Relaxed structures from a DFT study of Ta(HCl)(NH)Cl3 adsorbed on N-terminated ε-TaN(10-11)

They can include metastable forms and reference structures, such as a clean host or a free molecule. Learned potentials proposed many of the starting structures, and made any amorphous part.

A slab (Cl4H2N49Ta49), relaxed in rev-vdW-DF2 with the first 56 atoms held:
104
Lattice="10.7408 0 0 0 10.4199 0 0 0 27.5" pbc="T T F"
N 3.712 1.023 6
N 9.083 3.628 6
N 3.712 6.233 6
N 9.083 8.838 6
Ta 5.541 0 6.553
Ta 0.17 2.605 6.553
Ta 5.541 5.21 6.553
Ta 0.17 7.815 6.553
Ta 2.224 0 6.961
N 7.594 0.559 6.961
Ta 7.594 2.605 6.961
N 2.224 3.164 6.961
Ta 2.224 5.21 6.961
N 7.594 5.769 6.961
Ta 7.594 7.815 6.961
N 2.224 8.374 6.961
Ta 9.648 0 7.369
Ta 4.277 2.605 7.369
Ta 9.648 5.21 7.369
Ta 4.277 7.815 7.369
N 0.735 1.023 7.922
N 6.106 3.628 7.922
N 0.735 6.233 7.922
N 6.106 8.838 7.922
N 5.292 1.023 8.447
N 10.662 3.628 8.447
N 5.292 6.233 8.447
N 10.662 8.838 8.447
Ta 7.12 0 9
Ta 1.75 2.605 9
Ta 7.12 5.21 9
Ta 1.75 7.815 9
Ta 3.803 0 9.408
N 9.174 0.559 9.408
Ta 9.174 2.605 9.408
N 3.803 3.164 9.408
Ta 3.803 5.21 9.408
N 9.174 5.769 9.408
Ta 9.174 7.815 9.408
N 3.803 8.374 9.408
Ta 0.486 0 9.816
Ta 5.857 2.605 9.816
Ta 0.486 5.21 9.816
Ta 5.857 7.815 9.816
N 2.315 1.023 10.369
N 7.685 3.628 10.369
N 2.315 6.233 10.369
N 7.685 8.838 10.369
N 6.872 1.023 10.894
N 1.501 3.628 10.894
N 6.872 6.233 10.894
N 1.501 8.838 10.894
Ta 8.7 0 11.447
Ta 3.33 2.605 11.447
Ta 8.7 5.21 11.447
Ta 3.33 7.815 11.447
N 5.392 3.178 11.809
Ta 0.016 7.808 11.848
N 0.012 0.562 11.857
Ta 0.023 2.601 11.852
Ta 5.381 5.212 11.864
N 0.014 5.767 11.862
N 5.382 8.366 11.866
Ta 5.393 10.409 11.866
Ta 7.455 2.592 12.246
Ta 2.068 0 12.267
Ta 2.073 5.22 12.28
Ta 7.432 7.812 12.269
N 3.899 1.02 12.799
N 9.289 3.626 12.796
N 3.884 6.238 12.821
N 9.266 8.836 12.792
N 3.062 3.59 13.313
N 8.397 6.205 13.349
N 8.4 0.98 13.352
N 3.052 8.818 13.374
Ta 4.994 2.605 13.833
Ta 10.334 0.036 13.926
Ta 4.987 7.786 13.942
Ta 10.354 5.229 13.953
N 7.017 3.172 14.243
Ta 6.824 0.021 14.302
N 1.6 0.61 14.273
Ta 6.861 5.181 14.292
N 1.606 5.838 14.293
Ta 1.468 7.829 14.257
N 6.99 8.423 14.319
Ta 1.573 2.624 14.407
Ta 9.102 2.649 14.609
Ta 9.082 7.862 14.598
Ta 3.651 0.048 14.663
Ta 3.704 5.064 14.681
N 10.712 3.607 15.187
N 5.348 6.144 15.153
N 10.72 8.81 15.154
N 5.362 1.097 15.271
N 2.748 3.754 16.059
Ta 4.229 2.426 16.593
H 2.109 4.097 16.791
Cl 3.071 0.268 17.05
Cl 6.241 3.515 17.201
Cl 3.501 2.899 18.848
Cl 6.057 0.38 19.133
H 5.188 1.312 19.427

A slab (Cl4H2N49Ta49), relaxed in rev-vdW-DF2 with the first 56 atoms held:
104
Lattice="10.7408 0 0 0 10.4199 0 0 0 27.5" pbc="T T F"
N 3.712 1.023 6
N 9.083 3.628 6
N 3.712 6.233 6
N 9.083 8.838 6
Ta 5.541 0 6.553
Ta 0.17 2.605 6.553
Ta 5.541 5.21 6.553
Ta 0.17 7.815 6.553
Ta 2.224 0 6.961
N 7.594 0.559 6.961
Ta 7.594 2.605 6.961
N 2.224 3.164 6.961
Ta 2.224 5.21 6.961
N 7.594 5.769 6.961
Ta 7.594 7.815 6.961
N 2.224 8.374 6.961
Ta 9.648 0 7.369
Ta 4.277 2.605 7.369
Ta 9.648 5.21 7.369
Ta 4.277 7.815 7.369
N 0.735 1.023 7.922
N 6.106 3.628 7.922
N 0.735 6.233 7.922
N 6.106 8.838 7.922
N 5.292 1.023 8.447
N 10.662 3.628 8.447
N 5.292 6.233 8.447
N 10.662 8.838 8.447
Ta 7.12 0 9
Ta 1.75 2.605 9
Ta 7.12 5.21 9
Ta 1.75 7.815 9
Ta 3.803 0 9.408
N 9.174 0.559 9.408
Ta 9.174 2.605 9.408
N 3.803 3.164 9.408
Ta 3.803 5.21 9.408
N 9.174 5.769 9.408
Ta 9.174 7.815 9.408
N 3.803 8.374 9.408
Ta 0.486 0 9.816
Ta 5.857 2.605 9.816
Ta 0.486 5.21 9.816
Ta 5.857 7.815 9.816
N 2.315 1.023 10.369
N 7.685 3.628 10.369
N 2.315 6.233 10.369
N 7.685 8.838 10.369
N 6.872 1.023 10.894
N 1.501 3.628 10.894
N 6.872 6.233 10.894
N 1.501 8.838 10.894
Ta 8.7 0 11.447
Ta 3.33 2.605 11.447
Ta 8.7 5.21 11.447
Ta 3.33 7.815 11.447
N 0.001 0.559 11.85
Ta 5.395 5.194 11.849
N 0.009 5.763 11.846
Ta 5.386 10.414 11.846
Ta 0.019 2.594 11.855
N 5.389 3.151 11.857
Ta 0.02 7.803 11.858
N 5.383 8.374 11.858
Ta 7.438 2.598 12.283
Ta 2.075 5.21 12.252
Ta 7.442 7.816 12.265
Ta 2.055 10.417 12.262
N 3.896 1.017 12.793
N 9.266 3.621 12.79
N 3.911 6.23 12.782
N 9.285 8.848 12.81
N 3.063 3.62 13.314
N 3.044 8.812 13.34
N 8.393 0.978 13.424
N 8.398 6.189 13.351
Ta 10.353 0.023 13.925
Ta 4.982 2.611 13.933
Ta 10.348 5.204 13.911
Ta 4.963 7.836 13.93
Ta 1.535 2.633 14.24
Ta 1.526 7.773 14.25
N 1.615 0.607 14.305
N 7.001 3.197 14.333
Ta 6.857 5.208 14.271
N 1.641 5.774 14.302
N 6.975 8.394 14.281
Ta 6.857 10.382 14.385
Ta 3.69 0.052 14.608
Ta 9.062 2.654 14.645
Ta 3.726 5.259 14.591
Ta 9.067 7.813 14.634
N 0.049 3.607 15.126
N 5.28 1.01 15.167
N 5.368 6.201 15.16
N 0.078 8.775 15.23
N 9.873 1.089 15.868
H 10.69 1.523 16.335
Ta 9.752 9.661 16.711
Cl 7.317 10.371 16.901
Cl 8.725 7.429 17.136
Cl 1.166 9.732 17.758
Cl 9.303 10.223 19.419
H 8.004 10.321 19.43

A slab (Cl4H2N49Ta49), relaxed in rev-vdW-DF2 with the first 56 atoms held:
104
Lattice="10.7408 0 0 0 10.4199 0 0 0 27.5" pbc="T T F"
N 3.712 1.023 6
N 9.083 3.628 6
N 3.712 6.233 6
N 9.083 8.838 6
Ta 5.541 0 6.553
Ta 0.17 2.605 6.553
Ta 5.541 5.21 6.553
Ta 0.17 7.815 6.553
Ta 2.224 0 6.961
N 7.594 0.559 6.961
Ta 7.594 2.605 6.961
N 2.224 3.164 6.961
Ta 2.224 5.21 6.961
N 7.594 5.769 6.961
Ta 7.594 7.815 6.961
N 2.224 8.374 6.961
Ta 9.648 0 7.369
Ta 4.277 2.605 7.369
Ta 9.648 5.21 7.369
Ta 4.277 7.815 7.369
N 0.735 1.023 7.922
N 6.106 3.628 7.922
N 0.735 6.233 7.922
N 6.106 8.838 7.922
N 5.292 1.023 8.447
N 10.662 3.628 8.447
N 5.292 6.233 8.447
N 10.662 8.838 8.447
Ta 7.12 0 9
Ta 1.75 2.605 9
Ta 7.12 5.21 9
Ta 1.75 7.815 9
Ta 3.803 0 9.408
N 9.174 0.559 9.408
Ta 9.174 2.605 9.408
N 3.803 3.164 9.408
Ta 3.803 5.21 9.408
N 9.174 5.769 9.408
Ta 9.174 7.815 9.408
N 3.803 8.374 9.408
Ta 0.486 0 9.816
Ta 5.857 2.605 9.816
Ta 0.486 5.21 9.816
Ta 5.857 7.815 9.816
N 2.315 1.023 10.369
N 7.685 3.628 10.369
N 2.315 6.233 10.369
N 7.685 8.838 10.369
N 6.872 1.023 10.894
N 1.501 3.628 10.894
N 6.872 6.233 10.894
N 1.501 8.838 10.894
Ta 8.7 0 11.447
Ta 3.33 2.605 11.447
Ta 8.7 5.21 11.447
Ta 3.33 7.815 11.447
Ta 0.02 2.594 11.847
N 5.386 8.386 11.816
N 0.018 0.551 11.864
N 5.377 3.157 11.858
Ta 5.391 5.201 11.861
N 0.014 5.763 11.856
Ta 0.024 7.804 11.854
Ta 5.383 10.418 11.863
Ta 2.073 0.001 12.278
Ta 7.434 2.596 12.263
Ta 2.078 5.206 12.269
Ta 7.443 7.812 12.253
N 3.888 1.027 12.82
N 9.27 3.62 12.791
N 3.905 6.232 12.788
N 9.276 8.835 12.792
N 8.409 0.997 13.335
N 8.414 6.199 13.331
N 3.054 3.617 13.404
N 3.047 8.796 13.369
Ta 4.99 7.82 13.849
Ta 10.349 0.018 13.944
Ta 4.982 2.587 13.932
Ta 10.328 5.23 13.925
N 1.609 0.607 14.289
Ta 1.47 2.602 14.255
N 6.992 3.172 14.319
Ta 6.897 5.176 14.264
N 1.595 5.818 14.275
Ta 1.471 7.815 14.304
N 7.011 8.396 14.28
Ta 6.881 10.403 14.289
Ta 9.086 2.642 14.598
Ta 9.08 7.849 14.598
Ta 3.639 5.308 14.71
Ta 3.727 10.375 14.668
N 5.368 0.964 15.144
N 10.734 3.588 15.153
N 5.472 6.273 15.216
N 10.689 8.808 15.167
N 3.249 5.906 16.644
Cl 2.749 9.106 16.612
Ta 4.673 7.251 16.765
H 2.366 5.735 17.135
Cl 5.965 9.122 17.539
Cl 6.209 5.846 18.049
H 4.795 6.574 19.451
Cl 3.712 7.355 19.477

A slab (Cl4H2N49Ta49), relaxed in rev-vdW-DF2 with the first 56 atoms held:
104
Lattice="10.7408 0 0 0 10.4199 0 0 0 27.5" pbc="T T F"
N 3.712 1.023 6
N 9.083 3.628 6
N 3.712 6.233 6
N 9.083 8.838 6
Ta 5.541 0 6.553
Ta 0.17 2.605 6.553
Ta 5.541 5.21 6.553
Ta 0.17 7.815 6.553
Ta 2.224 0 6.961
N 7.594 0.559 6.961
Ta 7.594 2.605 6.961
N 2.224 3.164 6.961
Ta 2.224 5.21 6.961
N 7.594 5.769 6.961
Ta 7.594 7.815 6.961
N 2.224 8.374 6.961
Ta 9.648 0 7.369
Ta 4.277 2.605 7.369
Ta 9.648 5.21 7.369
Ta 4.277 7.815 7.369
N 0.735 1.023 7.922
N 6.106 3.628 7.922
N 0.735 6.233 7.922
N 6.106 8.838 7.922
N 5.292 1.023 8.447
N 10.662 3.628 8.447
N 5.292 6.233 8.447
N 10.662 8.838 8.447
Ta 7.12 0 9
Ta 1.75 2.605 9
Ta 7.12 5.21 9
Ta 1.75 7.815 9
Ta 3.803 0 9.408
N 9.174 0.559 9.408
Ta 9.174 2.605 9.408
N 3.803 3.164 9.408
Ta 3.803 5.21 9.408
N 9.174 5.769 9.408
Ta 9.174 7.815 9.408
N 3.803 8.374 9.408
Ta 0.486 0 9.816
Ta 5.857 2.605 9.816
Ta 0.486 5.21 9.816
Ta 5.857 7.815 9.816
N 2.315 1.023 10.369
N 7.685 3.628 10.369
N 2.315 6.233 10.369
N 7.685 8.838 10.369
N 6.872 1.023 10.894
N 1.501 3.628 10.894
N 6.872 6.233 10.894
N 1.501 8.838 10.894
Ta 8.7 0 11.447
Ta 3.33 2.605 11.447
Ta 8.7 5.21 11.447
Ta 3.33 7.815 11.447
N 5.392 3.175 11.813
Ta 0.016 7.809 11.848
N 0.011 0.562 11.856
Ta 0.021 2.601 11.851
Ta 5.381 5.21 11.862
N 0.015 5.767 11.859
N 5.382 8.366 11.866
Ta 5.392 10.409 11.866
Ta 2.068 0 12.267
Ta 7.452 2.593 12.253
Ta 2.074 5.221 12.278
Ta 7.432 7.812 12.267
N 3.898 1.021 12.798
N 9.287 3.625 12.798
N 3.886 6.237 12.82
N 9.265 8.838 12.791
N 3.062 3.589 13.311
N 8.402 6.209 13.344
N 8.4 0.982 13.356
N 3.051 8.813 13.367
Ta 4.993 2.603 13.846
Ta 10.335 0.035 13.926
Ta 10.357 5.231 13.948
Ta 4.987 7.784 13.941
Ta 6.821 0.019 14.299
N 1.6 0.602 14.277
N 7.015 3.18 14.264
Ta 6.86 5.187 14.274
N 1.608 5.841 14.287
Ta 1.468 7.831 14.256
N 6.99 8.421 14.317
Ta 1.573 2.619 14.4
Ta 9.108 2.652 14.616
Ta 9.082 7.862 14.596
Ta 3.655 0.036 14.658
Ta 3.704 5.062 14.681
N 10.719 3.615 15.172
N 5.354 6.136 15.156
N 10.719 8.81 15.153
N 5.356 1.089 15.262
N 2.724 3.772 16.043
Ta 4.149 2.389 16.606
H 2.068 4.124 16.754
Cl 3.157 0.167 17.073
Cl 6.172 3.273 17.37
Cl 10.638 1.622 18.192
H 1.075 2.132 18.485
Cl 3.207 2.859 18.793
